Relaxed point defects in TiWC2 (R3m)

Each is one defect in a periodic cell, named by the atoms that it adds and removes. Nearby atoms may have rearranged, and its site needn't be the most stable one. Unless it was free, the lattice is the bulk crystal's, which may come from another functional.

One interstitial H atom (C6HTi3W3), relaxed in r2SCAN with the lattice free:
13
Lattice="0 5.2552 0.0022 -4.552 -7.8828 -0.0033 0 -1.7495 5.2816" pbc="T T T"
H -1.515 -0.892 0.377
C -4.548 -6.144 1.338
C -3.035 -3.517 1.339
C -1.515 -0.888 1.497
W -4.531 -7.884 2.72
W -3.052 -5.256 2.721
W -1.515 -2.662 2.733
C -3.015 -3.506 4.011
C -1.515 -0.908 4.004
C -0.016 1.749 4.013
Ti -3.118 -6.967 5.193
Ti -4.465 -4.339 5.194
Ti -1.515 0.758 5.2
